Relaxed point defects in Zn2LiGaO4 (Pmn21)

Each is one defect in a periodic cell, named by the atoms that it adds and removes. Nearby atoms may have rearranged, and its site needn't be the most stable one. Unless it was free, the lattice is the bulk crystal's, which may come from another functional.

O in place of one Li atom (Ga8Li7O33Zn16, charge -2, atomic moments summing to 0.9 μB), loosely relaxed in r2SCAN:
64
Lattice="6.4156 5.4975 -5.1152 6.4156 -5.4975 -5.1152 -6.4156 5.4975 -5.1152" pbc="T T T"
O 6.381 4.618 -13.389
Zn 7.995 3.626 -12.835
Zn 4.749 3.684 -12.76
Li 3.157 6.384 -12.723
O 6.402 0.97 -10.958
O 2.056 3.35 -10.852
O 8.046 3.741 -10.851
O 3.263 0.743 -10.826
O 9.554 0.871 -10.834
O 4.842 3.725 -10.796
O 3.362 6.324 -10.757
O 1.795 9.166 -10.751
Zn 1.588 7.153 -10.301
Zn 1.631 1.635 -10.172
Zn 4.789 1.838 -10.244
Zn 7.975 1.877 -10.247
Ga 3.255 4.561 -10.21
Li 6.437 4.583 -10.184
O 6.329 -0.85 -8.415
O 3.212 -0.978 -8.33
O 9.54 -0.941 -8.323
O 4.855 1.715 -8.303
O 7.954 1.785 -8.313
O 3.237 4.507 -8.346
O 1.503 7.245 -8.3
O -1.543 1.733 -8.233
O 1.52 1.725 -8.209
O 6.411 4.619 -8.207
O -1.574 7.282 -8.227
O -0.023 4.616 -8.144
Li 3.215 0.869 -7.659
Zn -1.62 3.639 -7.71
Zn 1.59 3.648 -7.726
Ga -0.026 6.378 -7.696
Li 3.198 6.372 -7.683
Zn 4.849 -1.824 -7.611
Ga -0.018 0.858 -7.632
Ga 6.442 0.873 -7.598
Zn 4.837 3.556 -7.588
Zn 7.99 3.602 -7.578
Zn 7.862 -1.707 -7.502
O 7.297 -0.031 -6.101
O 6.265 1.987 -6.063
O 6.403 -4.646 -5.76
O 0.043 0.908 -5.778
O 4.598 -1.9 -5.701
O 3.184 0.829 -5.676
O -1.623 3.648 -5.714
O 1.626 3.691 -5.717
O 4.576 3.821 -5.645
Li -0.021 4.603 -5.209
Zn 4.791 -3.727 -5.099
Ga 3.174 -0.935 -5.095
Zn 1.601 1.851 -5.057
Zn 4.669 1.917 -5.053
Li 6.399 4.419 -5.141
Ga -3.115 4.521 -5.07
Ga 3.066 4.65 -5.058
Zn -1.527 1.821 -5.04
O 3.162 -0.965 -3.236
O -1.523 1.765 -3.072
O 1.482 1.822 -3.097
Ga 0.003 0.874 -2.502
Li 3.166 0.905 -2.526

O in place of one Zn atom (Ga8Li8O33Zn15, charge +2), loosely relaxed in r2SCAN:
64
Lattice="6.4156 5.4975 -5.1152 6.4156 -5.4975 -5.1152 -6.4156 5.4975 -5.1152" pbc="T T T"
O 6.421 4.63 -13.41
Zn 4.802 3.625 -12.803
Zn 8.031 3.646 -12.768
O 6.418 0.927 -10.926
O 3.292 0.846 -10.82
O 9.605 0.821 -10.836
O 1.662 3.711 -10.761
O 4.772 3.69 -10.824
O 8.082 3.701 -10.807
O 3.228 6.301 -10.821
O 1.685 9.185 -10.818
Zn 4.845 1.822 -10.202
Zn 8.019 1.825 -10.226
Ga 3.28 4.566 -10.204
Li 6.436 4.587 -10.242
Zn 1.624 7.303 -10.228
Li 0.027 10.022 -10.24
O 1.567 1.894 -10.001
O 1.497 1.878 -8.726
O 3.195 -0.925 -8.365
O 3.25 4.527 -8.359
O 9.612 -0.959 -8.343
O -1.583 1.823 -8.292
O 7.958 1.793 -8.258
O -0.024 4.655 -8.27
O 6.428 4.684 -8.257
O -1.549 7.269 -8.271
O 6.444 -0.858 -8.241
O 4.934 1.797 -8.241
O 1.53 7.272 -8.249
Zn 4.821 -1.809 -7.686
Ga -0.226 0.807 -7.684
Li 3.383 0.845 -7.677
Ga 6.457 0.898 -7.652
Li 9.576 0.904 -7.679
Zn -1.636 3.705 -7.662
Zn 8.023 3.67 -7.688
Ga -0.02 6.423 -7.677
Li 3.231 6.423 -7.695
Zn 8.016 -1.856 -7.645
Zn 4.871 3.668 -7.633
Zn 1.608 3.913 -7.628
O 0.029 1.009 -5.897
O 6.317 -4.59 -5.776
O 3.199 0.845 -5.765
O 6.435 0.913 -5.796
O 4.707 -1.779 -5.713
O -1.687 3.714 -5.69
O 1.693 3.693 -5.721
O 4.742 3.696 -5.672
Zn 4.741 -3.638 -5.162
Ga 3.185 -0.895 -5.114
Li 6.341 -0.918 -5.105
Zn -1.61 1.844 -5.113
Zn 1.641 1.824 -5.111
Zn 4.812 1.797 -5.136
Ga -3.234 4.576 -5.103
Li -0.002 4.575 -5.104
Ga 3.219 4.575 -5.088
O 3.197 -0.912 -3.26
O -1.505 1.798 -3.145
O 1.533 1.798 -3.145
Li 3.183 0.924 -2.572
Ga 0.025 0.927 -2.54

O in place of one Zn atom (Ga8Li8O33Zn15, charge -2), loosely relaxed in r2SCAN:
64
Lattice="6.4156 5.4975 -5.1152 6.4156 -5.4975 -5.1152 -6.4156 5.4975 -5.1152" pbc="T T T"
O 6.395 4.582 -13.344
Zn 8.018 3.686 -12.785
Li 3.238 6.401 -12.759
Zn 4.797 3.692 -12.723
O 6.418 0.981 -10.904
O 1.622 3.914 -10.882
O 9.603 0.859 -10.83
O 4.721 3.703 -10.761
O 8.116 3.698 -10.805
O 3.228 6.36 -10.81
O 1.679 9.18 -10.807
Li 6.407 4.591 -10.29
Zn 4.713 1.808 -10.22
Zn 8.016 1.824 -10.209
Ga 3.158 4.579 -10.242
Zn 1.639 7.302 -10.215
Li 0.029 10.037 -10.179
O 0.719 1.152 -9.891
O 3.208 -0.938 -8.375
O 9.636 -0.928 -8.365
O 3.225 4.609 -8.371
O 6.421 -0.826 -8.286
O -0.029 4.691 -8.258
O 6.442 4.657 -8.288
O -1.511 7.327 -8.26
O -1.545 1.814 -8.249
O 4.932 1.81 -8.244
O 7.968 1.785 -8.234
O 1.536 7.285 -8.235
Ga 0.113 0.942 -7.921
Zn 4.834 -1.823 -7.731
Li 3.281 0.906 -7.654
O 1.697 1.847 -7.701
Zn 1.599 3.73 -7.719
Zn 4.817 3.699 -7.694
Zn 8.02 3.67 -7.656
Li 3.229 6.424 -7.682
Zn 8.027 -1.871 -7.643
Ga 6.44 0.9 -7.649
Zn -1.587 3.674 -7.599
Ga -0.015 6.434 -7.637
O -0.063 0.855 -5.918
O -3.019 6.241 -5.912
O 6.418 0.98 -5.799
O 4.739 -1.783 -5.743
O 3.28 0.816 -5.664
O 4.713 3.707 -5.716
O 1.651 3.804 -5.676
O -1.682 3.676 -5.642
Zn 1.575 1.823 -5.441
Zn -1.555 1.782 -5.157
Zn 4.734 -3.605 -5.078
Ga 3.224 -0.917 -5.103
Li 6.426 -0.927 -5.123
Zn 4.817 1.854 -5.101
Ga -3.234 4.648 -5.132
Li -0.017 4.614 -5.118
Ga 3.201 4.604 -5.102
O 3.219 -0.989 -3.258
O 1.532 1.808 -3.283
O -1.496 1.784 -3.143
Ga 0.072 0.929 -2.622
Li 3.208 0.923 -2.628
O -0.285 0.751 -0.761

O in place of one Zn atom (Ga8Li8O33Zn15, charge -4), loosely relaxed in r2SCAN:
64
Lattice="6.4156 5.4975 -5.1152 6.4156 -5.4975 -5.1152 -6.4156 5.4975 -5.1152" pbc="T T T"
O 6.378 4.58 -13.357
Zn 7.999 3.662 -12.77
Zn 4.74 3.652 -12.743
Li 3.042 6.164 -12.632
O 6.393 1.019 -10.924
O 9.622 0.91 -10.845
O 4.611 3.698 -10.8
O 8.104 3.696 -10.796
O 1.693 9.151 -10.768
O 3.281 6.372 -10.623
Li 0.229 4.389 -10.284
Ga 2.939 4.514 -10.255
Zn 4.679 1.804 -10.156
Zn 8.008 1.801 -10.195
Li 6.334 4.508 -10.205
Zn 1.623 7.251 -10.199
Li 0.007 10.039 -10.226
O 1.71 3.231 -9.891
O 9.7 -1.021 -8.581
O 6.257 -0.855 -8.521
O 3.198 -1.006 -8.357
O 6.483 4.628 -8.288
O 3.328 4.657 -8.282
O -1.53 1.714 -8.231
O 5.018 1.708 -8.204
O 7.978 1.782 -8.246
O -0.068 4.661 -8.206
O -1.568 7.287 -8.227
O 1.503 7.28 -8.208
Zn 7.968 -1.873 -7.951
Zn 1.655 3.524 -7.967
Zn 4.857 3.612 -7.764
Zn 4.842 -1.824 -7.655
Ga -0.042 6.399 -7.653
Li 3.243 6.431 -7.689
Ga -0.027 0.825 -7.601
Li 3.299 0.846 -7.648
O 1.596 1.602 -7.591
Zn -1.589 3.594 -7.648
Zn 8.005 3.621 -7.615
Ga 6.6 0.703 -7.516
O 7.967 -0.538 -6.625
O 6.344 -4.744 -5.813
O 4.751 3.703 -5.784
O 1.657 3.753 -5.789
O -3.054 6.195 -5.834
O 4.766 -1.832 -5.679
O -0.115 0.783 -5.717
O 6.327 1.116 -5.707
O -1.683 3.615 -5.693
O 3.274 0.764 -5.638
Zn 1.582 1.789 -5.419
Li -0.036 4.613 -5.28
Ga 3.216 4.607 -5.302
Zn 4.915 -3.735 -5.108
Ga 3.239 -0.967 -5.07
Zn 4.731 1.901 -5.068
Ga -3.193 4.574 -5.113
Zn -1.567 1.798 -4.983
O 1.518 1.76 -3.288
O 3.209 -1.024 -3.227
O -1.47 1.795 -3.034
Li 3.178 0.888 -2.563
Ga 0.072 0.874 -2.489

O in place of one Zn atom (Ga8Li8O33Zn15, charge +1, atomic moments summing to 0.9 μB), loosely relaxed in r2SCAN:
64
Lattice="6.4156 5.4975 -5.1152 6.4156 -5.4975 -5.1152 -6.4156 5.4975 -5.1152" pbc="T T T"
O 6.419 4.634 -13.411
Zn 4.801 3.646 -12.793
Zn 8.02 3.647 -12.783
O 3.276 0.775 -10.853
O 6.411 0.933 -10.926
O 9.619 0.831 -10.836
O 4.738 3.685 -10.82
O 8.08 3.701 -10.817
O 1.603 3.779 -10.76
O 3.23 6.309 -10.831
O 1.683 9.158 -10.824
Li 6.418 4.582 -10.26
Zn 4.792 1.8 -10.224
Zn 8.018 1.818 -10.235
Ga 3.226 4.564 -10.22
Zn 1.621 7.283 -10.233
Li 0.035 10.025 -10.242
O 1.769 1.969 -9.834
O 1.519 1.881 -8.493
O 3.195 -0.94 -8.366
O 3.243 4.552 -8.366
O 9.603 -0.96 -8.347
O 6.437 -0.854 -8.255
O -1.558 1.821 -8.299
O 4.911 1.796 -8.253
O 7.952 1.787 -8.263
O -0.03 4.664 -8.263
O 6.43 4.676 -8.281
O -1.551 7.282 -8.271
O 1.525 7.269 -8.254
Zn 4.822 -1.82 -7.698
Ga -0.12 0.858 -7.735
Li 3.336 0.859 -7.688
Ga 6.436 0.901 -7.665
Li 9.597 0.907 -7.686
Zn -1.631 3.696 -7.656
Zn 4.857 3.674 -7.66
Zn 8.015 3.666 -7.685
Ga -0.025 6.427 -7.665
Li 3.234 6.427 -7.694
Zn 8.003 -1.856 -7.613
Zn 1.607 3.888 -7.637
O 0.043 0.985 -5.911
O 6.312 -4.635 -5.797
O 3.196 0.844 -5.759
O 6.412 0.931 -5.808
O 4.705 -1.775 -5.722
O -1.677 3.685 -5.688
O 1.695 3.702 -5.717
O 4.741 3.704 -5.689
Zn 4.771 -3.632 -5.161
Ga 3.182 -0.898 -5.121
Li 6.335 -0.901 -5.101
Zn -1.592 1.809 -5.13
Zn 1.631 1.831 -5.117
Zn 4.801 1.813 -5.134
Ga -3.227 4.552 -5.109
Li -0.006 4.579 -5.115
Ga 3.22 4.588 -5.089
O 3.196 -0.926 -3.264
O -1.496 1.791 -3.154
O 1.536 1.802 -3.154
Ga 0.033 0.919 -2.551
Li 3.18 0.918 -2.556

O in place of one Zn atom (Ga8Li8O33Zn15, charge -1, atomic moments summing to 0.9 μB), loosely relaxed in r2SCAN:
64
Lattice="6.4156 5.4975 -5.1152 6.4156 -5.4975 -5.1152 -6.4156 5.4975 -5.1152" pbc="T T T"
O 6.391 4.644 -13.342
Zn 4.788 3.68 -12.751
Zn 8.007 3.681 -12.79
Li 3.222 6.397 -12.776
O 6.401 0.982 -10.91
O 1.61 3.914 -10.852
O 9.646 0.865 -10.82
O 4.721 3.704 -10.787
O 8.104 3.702 -10.812
O 3.233 6.357 -10.821
O 1.673 9.161 -10.805
O 1.071 1.057 -10.197
Zn 4.714 1.816 -10.226
Zn 8.021 1.82 -10.228
Ga 3.163 4.576 -10.241
Li 6.399 4.552 -10.245
Zn 1.623 7.276 -10.225
Li 0.04 10.033 -10.179
O 3.197 -0.944 -8.373
O 9.625 -0.931 -8.37
O 3.223 4.595 -8.371
O 6.414 -0.831 -8.294
O -1.489 1.797 -8.254
O 4.905 1.806 -8.253
O 7.961 1.781 -8.253
O 6.437 4.648 -8.27
O -0.026 4.688 -8.263
O -1.524 7.315 -8.262
O 1.526 7.289 -8.241
O 1.598 1.798 -7.841
Zn 1.593 3.696 -7.757
Zn 4.827 -1.796 -7.699
Li 3.236 0.91 -7.679
Ga 6.424 0.904 -7.669
Zn 4.808 3.688 -7.681
Zn 8.022 3.653 -7.655
Li 3.213 6.415 -7.675
Zn 8.016 -1.847 -7.613
Ga 0.038 0.906 -7.643
Zn -1.586 3.681 -7.629
Ga -0.017 6.428 -7.646
O -3.104 6.26 -5.856
O -0.049 0.89 -5.752
O 6.4 0.98 -5.816
O 4.735 -1.782 -5.717
O 3.25 0.829 -5.688
O -1.688 3.695 -5.669
O 4.732 3.725 -5.702
O 1.667 3.789 -5.716
Zn 1.612 1.863 -5.317
Zn 4.769 -3.61 -5.079
Ga 3.209 -0.908 -5.105
Li 6.414 -0.896 -5.123
Zn -1.62 1.831 -5.104
Zn 4.806 1.852 -5.112
Ga -3.245 4.616 -5.122
Li -0.012 4.611 -5.128
Ga 3.201 4.602 -5.105
O 3.211 -0.978 -3.255
O 1.549 1.824 -3.257
O -1.516 1.797 -3.105
Ga 0.062 0.931 -2.709
Li 3.199 0.927 -2.616
O -0.125 0.828 -0.777

O in place of one Zn atom (Ga8Li8O33Zn15, charge -3, atomic moments summing to 0.9 μB), loosely relaxed in r2SCAN:
64
Lattice="6.4156 5.4975 -5.1152 6.4156 -5.4975 -5.1152 -6.4156 5.4975 -5.1152" pbc="T T T"
O 6.392 4.594 -13.357
Zn 8.005 3.653 -12.769
Zn 4.754 3.668 -12.749
Li 3.129 6.22 -12.656
O 9.633 0.899 -10.851
O 6.415 1.015 -10.902
O 4.619 3.672 -10.793
O 8.097 3.673 -10.792
O 1.686 9.142 -10.778
O 3.283 6.367 -10.658
Zn 4.708 1.778 -10.167
Zn 8.035 1.788 -10.169
Li 0.087 4.502 -10.211
Ga 3.011 4.516 -10.239
Li 6.354 4.516 -10.226
Zn 1.626 7.252 -10.208
Li 0.013 10.042 -10.227
O 1.608 3.276 -9.91
O 9.69 -0.983 -8.545
O 6.299 -0.852 -8.469
O 3.199 -1.001 -8.357
O 3.288 4.617 -8.308
O 6.47 4.615 -8.298
O -1.524 1.736 -8.247
O 4.983 1.723 -8.205
O 7.979 1.727 -8.199
O -0.083 4.682 -8.179
O -1.561 7.301 -8.238
O 1.505 7.272 -8.223
Zn 7.987 -1.899 -7.981
Zn 1.603 3.609 -7.884
Zn 4.837 -1.84 -7.665
Ga 0 0.856 -7.651
Li 3.277 0.853 -7.667
O 1.602 1.688 -7.725
Zn 4.855 3.626 -7.744
Li 3.243 6.425 -7.694
Zn -1.613 3.605 -7.633
Zn 7.999 3.609 -7.627
Ga -0.044 6.425 -7.63
Ga 6.516 0.744 -7.55
O 8.018 -0.784 -6.466
O -0.075 0.804 -5.769
O 4.753 3.682 -5.768
O 1.669 3.753 -5.763
O -3.06 6.207 -5.828
O 4.756 -1.818 -5.686
O 3.258 0.765 -5.673
O 6.346 1.014 -5.717
O -1.685 3.623 -5.677
Zn 1.593 1.795 -5.397
Li -0.038 4.614 -5.254
Ga 3.234 4.61 -5.268
Zn 4.925 -3.717 -5.125
Ga 3.22 -0.965 -5.082
Zn 4.749 1.862 -5.085
Ga -3.208 4.577 -5.113
Zn -1.551 1.788 -5.013
O 1.524 1.736 -3.301
O 3.194 -1.025 -3.236
O -1.467 1.782 -3.061
Li 3.182 0.882 -2.562
Ga 0.072 0.865 -2.497
O -0.064 0.759 -0.705

O in place of one Ga atom (Ga7Li8O33Zn16, charge +1), loosely relaxed in r2SCAN:
64
Lattice="6.4156 5.4975 -5.1152 6.4156 -5.4975 -5.1152 -6.4156 5.4975 -5.1152" pbc="T T T"
O 6.412 4.855 -13.02
Zn 4.693 3.679 -12.697
Zn 8.125 3.676 -12.696
O 6.408 0.96 -10.909
O 3.188 0.836 -10.844
O 9.629 0.836 -10.848
O 1.665 3.673 -10.826
O 4.701 3.686 -10.758
O 8.119 3.686 -10.758
O 3.173 6.31 -10.817
O 1.653 9.225 -10.785
Zn 1.586 1.797 -10.166
Zn 4.778 1.788 -10.194
Zn 8.039 1.788 -10.194
Li 6.409 4.421 -10.203
Ga 3.162 4.566 -10.189
Zn 1.589 7.334 -10.229
O 3.223 -0.944 -8.377
O 9.595 -0.942 -8.376
O 6.408 -0.831 -8.271
O -1.773 1.883 -8.279
O 1.754 1.881 -8.277
O 3.188 4.583 -8.336
O -0.007 4.703 -8.264
O 6.408 4.659 -8.272
O 4.896 1.809 -8.23
O 7.922 1.81 -8.231
O -1.513 7.367 -8.246
O 1.499 7.365 -8.246
Zn 4.836 -1.843 -7.686
Zn 7.981 -1.84 -7.684
Li 3.255 0.886 -7.66
Li 9.564 0.889 -7.662
Zn -1.577 3.678 -7.686
Zn 1.563 3.677 -7.686
Zn 4.803 3.685 -7.66
Zn 8.014 3.686 -7.662
Li 3.202 6.433 -7.696
Ga 6.409 0.91 -7.646
Ga -0.008 6.445 -7.647
O -0.004 0.703 -7.446
O -0.007 0.766 -6.001
O 6.41 -4.514 -5.838
O 6.407 0.935 -5.789
O 4.738 -1.825 -5.712
O 3.228 0.812 -5.702
O -1.673 3.698 -5.702
O 1.663 3.698 -5.703
O 4.751 3.729 -5.669
Zn -1.678 1.826 -5.198
Zn 1.668 1.827 -5.193
Li 6.41 4.649 -5.174
Zn 4.817 -3.701 -5.053
Ga 3.242 -0.931 -5.074
Li 6.409 -0.92 -5.127
Zn 4.81 1.838 -5.114
Ga -3.207 4.589 -5.125
Li -0.005 4.596 -5.12
Ga 3.196 4.59 -5.124
O 3.213 -0.911 -3.221
O -1.508 1.788 -3.238
O 1.496 1.791 -3.236
Ga -0.006 0.915 -2.581
Li 3.199 0.937 -2.578

O in place of one Ga atom (Ga7Li8O33Zn16, charge -1), loosely relaxed in r2SCAN:
64
Lattice="6.4156 5.4975 -5.1152 6.4156 -5.4975 -5.1152 -6.4156 5.4975 -5.1152" pbc="T T T"
O 6.423 4.521 -13.361
Zn 4.805 3.701 -12.756
Li 3.21 6.377 -12.771
Zn 8.04 3.745 -12.744
O 3.185 0.828 -10.866
O 6.414 0.97 -10.901
O 9.661 0.848 -10.808
O 1.663 3.674 -10.847
O 4.698 3.683 -10.778
O 8.116 3.707 -10.767
O 3.151 6.323 -10.819
O 1.676 9.204 -10.802
Zn 4.754 1.797 -10.209
Zn 8.057 1.812 -10.214
Li 6.388 4.494 -10.242
Li 0.01 4.577 -10.237
Ga 3.161 4.566 -10.212
Zn 1.589 7.337 -10.186
Li 0.003 10.136 -10.188
Zn 1.581 1.792 -10.053
O 3.25 -0.957 -8.367
O 9.603 -0.964 -8.369
O 3.233 4.66 -8.362
O 6.43 -0.839 -8.253
O 0.011 4.722 -8.268
O 6.415 4.651 -8.281
O 4.945 1.798 -8.246
O 7.956 1.793 -8.239
O -1.739 1.922 -8.227
O 1.867 1.922 -8.211
O -1.548 7.294 -8.238
O 1.545 7.326 -8.214
Zn 8.011 -1.896 -7.704
Zn 4.845 -1.831 -7.654
Li 3.27 0.902 -7.672
Zn 1.595 3.695 -7.705
Zn 4.784 3.676 -7.69
Zn 8.02 3.675 -7.667
Li 3.224 6.447 -7.655
Ga 6.446 0.905 -7.644
Zn -1.551 3.72 -7.646
Ga 0.001 6.46 -7.644
O -0.517 0.651 -7.327
O -0.122 0.888 -5.94
O 6.443 -4.533 -5.841
O 6.413 0.945 -5.786
O 4.751 -1.816 -5.683
O 3.241 0.81 -5.705
O -1.67 3.712 -5.665
O 1.658 3.745 -5.697
O 4.731 3.711 -5.704
Zn 1.601 1.813 -5.389
Ga 3.239 -0.926 -5.069
Zn -1.716 1.834 -5.123
Zn 4.803 1.84 -5.095
Ga -3.214 4.601 -5.108
Li 0.002 4.604 -5.103
Ga 3.204 4.591 -5.109
Zn 4.876 -3.702 -5.015
O 1.482 1.774 -3.331
O 3.21 -0.911 -3.219
O -1.512 1.798 -3.171
Ga 0.018 0.911 -2.58
Li 3.174 0.936 -2.6

O in place of one Ga atom (Ga7Li8O33Zn16, charge -3), relaxed in r2SCAN:
64
Lattice="6.4156 5.4975 -5.1152 6.4156 -5.4975 -5.1152 -6.4156 5.4975 -5.1152" pbc="T T T"
O 6.578 4.012 -13.725
O 5.798 5.343 -13.625
Zn 4.773 3.811 -12.782
Zn 8.146 3.706 -12.707
O 6.446 1.013 -10.877
O 1.785 9.192 -10.852
O 9.66 0.828 -10.838
O 3.211 0.859 -10.817
O 1.662 3.74 -10.779
O 4.726 3.722 -10.806
O 8.163 3.709 -10.759
O 3.177 6.347 -10.829
Zn 4.778 1.84 -10.214
Zn 8.127 1.815 -10.176
Li 6.431 4.529 -10.18
Li 0.015 4.615 -10.194
Ga 3.193 4.606 -10.205
Zn 1.626 7.373 -10.169
Zn 1.501 1.774 -10.143
O 3.277 -0.907 -8.357
O 9.498 -0.933 -8.354
O 3.23 4.631 -8.36
O 1.769 1.901 -8.289
O -1.983 2.049 -8.337
O 6.396 -0.806 -8.245
O 4.896 1.797 -8.246
O 7.904 1.792 -8.229
O 6.426 4.553 -8.179
O 0.015 4.758 -8.241
O -1.555 7.32 -8.175
O 1.597 7.275 -8.199
Li 3.203 0.941 -7.683
Li 9.611 0.91 -7.675
Zn -1.561 3.722 -7.685
Zn 1.579 3.658 -7.707
Zn 4.777 3.674 -7.664
Zn 8.1 3.674 -7.691
Zn 4.842 -1.848 -7.613
Zn 7.952 -1.847 -7.617
Ga 6.398 0.93 -7.621
Li 3.252 6.422 -7.646
Li -3.228 6.486 -7.632
Ga 0.015 6.496 -7.622
O 6.437 -4.47 -6.059
O 6.423 0.987 -5.761
O 4.792 -1.755 -5.669
O 3.267 0.847 -5.719
O 1.656 3.747 -5.709
O 4.667 3.681 -5.707
O -1.625 3.766 -5.685
Zn -1.609 1.844 -5.231
Zn 1.631 1.833 -5.231
Li 6.369 4.702 -5.247
Ga 3.282 -0.888 -5.058
O 0.007 0.872 -5.069
Ga -3.168 4.619 -5.099
Li 0.021 4.621 -5.099
Ga 3.187 4.603 -5.083
Zn 4.971 -3.787 -4.979
Zn 4.809 1.858 -5.025
O 3.201 -0.782 -3.221
O -1.622 1.848 -3.161
O 1.629 1.856 -3.161
Ga 0.011 0.933 -2.911

O in place of one Ga atom (Ga7Li8O33Zn16, charge -5), loosely relaxed in r2SCAN:
64
Lattice="6.4156 5.4975 -5.1152 6.4156 -5.4975 -5.1152 -6.4156 5.4975 -5.1152" pbc="T T T"
Zn 5.062 3.865 -12.944
Zn 7.767 3.868 -12.949
Li 3.23 6.435 -12.773
O 6.416 5.048 -12.408
O 1.946 9.174 -11.047
O 6.415 0.972 -10.852
O 3.177 0.853 -10.795
O 9.655 0.854 -10.792
O 1.62 3.764 -10.796
O 3.097 6.424 -10.784
O 4.634 3.731 -10.676
O 8.196 3.732 -10.674
Li 6.41 4.708 -10.617
Zn 4.751 1.861 -10.273
Zn 8.077 1.862 -10.277
Li 0 4.638 -10.199
Ga 3.13 4.665 -10.207
Zn 1.5 1.798 -10.133
Zn 1.468 7.529 -10.055
O -0.001 8.813 -9.361
O 3.174 -0.939 -8.381
O 9.655 -0.94 -8.38
O 3.153 4.709 -8.358
O 4.907 1.732 -8.285
O 7.933 1.731 -8.286
O -1.821 1.978 -8.296
O 1.85 1.988 -8.302
O 6.416 -0.844 -8.238
O 0 4.774 -8.242
O 6.413 4.565 -7.989
O -1.639 7.266 -8.025
O 1.636 7.269 -8.023
Zn 4.703 3.639 -7.862
Zn 8.119 3.64 -7.861
Li 3.191 0.935 -7.653
Zn -1.555 3.703 -7.664
Zn 1.555 3.707 -7.664
Zn 4.777 -1.802 -7.632
Zn 8.053 -1.806 -7.633
Ga 6.419 0.911 -7.631
Li -3.245 6.442 -7.589
Li 3.244 6.446 -7.589
Ga -0.001 6.528 -7.612
O 6.417 -4.484 -5.971
O 4.469 3.678 -5.933
O 6.416 0.919 -5.794
O 4.795 -1.734 -5.679
O 3.318 0.926 -5.668
O -1.584 3.757 -5.656
O 1.584 3.757 -5.656
Li 6.409 4.502 -5.695
Zn -1.661 1.833 -5.156
Zn 1.658 1.831 -5.16
Ga 3.284 -0.833 -5.091
Ga -3.15 4.61 -5.12
Li -0.001 4.635 -5.066
Ga 3.149 4.61 -5.119
Zn 4.915 -3.697 -5.019
O -0.001 0.962 -4.867
Zn 4.947 2.031 -4.941
O 3.261 -0.796 -3.241
O -1.647 1.863 -3.066
O 1.646 1.86 -3.069
Ga -0.001 0.952 -2.855

O in place of one Ga atom (Ga7Li8O33Zn16, charge -2, atomic moments summing to 0.9 μB), loosely relaxed in r2SCAN:
64
Lattice="6.4156 5.4975 -5.1152 6.4156 -5.4975 -5.1152 -6.4156 5.4975 -5.1152" pbc="T T T"
O 6.422 4.366 -13.51
Zn 4.735 3.669 -12.739
Zn 8.107 3.679 -12.732
O 9.62 0.832 -10.856
O 6.423 0.986 -10.88
O 3.219 0.843 -10.844
O 1.663 3.745 -10.803
O 4.715 3.704 -10.786
O 8.129 3.7 -10.781
O 3.178 6.338 -10.827
O 1.713 9.206 -10.792
Zn 1.511 1.78 -10.219
Zn 4.767 1.82 -10.184
Zn 8.087 1.815 -10.178
Li 6.42 4.531 -10.175
Li 0.003 4.598 -10.209
Ga 3.184 4.597 -10.19
Zn 1.617 7.338 -10.201
O 3.23 -0.919 -8.367
O 9.608 -0.924 -8.365
O -1.889 1.944 -8.381
O 1.806 1.893 -8.355
O 6.415 -0.815 -8.267
O -0.069 0.312 -8.289
O 3.21 4.618 -8.343
O 4.894 1.792 -8.222
O 7.922 1.791 -8.221
O 6.417 4.554 -8.174
O 0.004 4.703 -8.244
O -1.52 7.3 -8.222
O 1.525 7.31 -8.226
Li 3.202 0.914 -7.677
Li 9.618 0.913 -7.674
Zn -1.575 3.645 -7.701
Zn 1.572 3.624 -7.702
Zn 8.062 3.677 -7.657
Li -3.213 6.442 -7.658
Li 3.213 6.433 -7.665
Zn 4.835 -1.825 -7.645
Zn 7.997 -1.82 -7.644
Ga 6.41 0.919 -7.634
Zn 4.777 3.679 -7.649
Ga 0.006 6.429 -7.619
O 6.416 0.963 -5.776
O 4.764 -1.746 -5.692
O 3.242 0.838 -5.716
O -1.659 3.736 -5.706
O 1.667 3.73 -5.707
O 4.71 3.704 -5.671
Li 6.419 4.69 -5.271
Zn -1.621 1.834 -5.191
Zn 1.627 1.828 -5.19
Zn 4.913 -3.722 -5.105
Ga 3.243 -0.901 -5.069
Zn 4.799 1.836 -5.081
Ga -3.183 4.61 -5.11
Li 0.004 4.595 -5.116
Ga 3.188 4.606 -5.109
O 0.002 0.876 -5.03
O 3.199 -0.853 -3.224
O -1.641 1.853 -3.136
O 1.643 1.858 -3.135
Ga 0.002 0.941 -2.91
O 0.004 1.002 -0.946
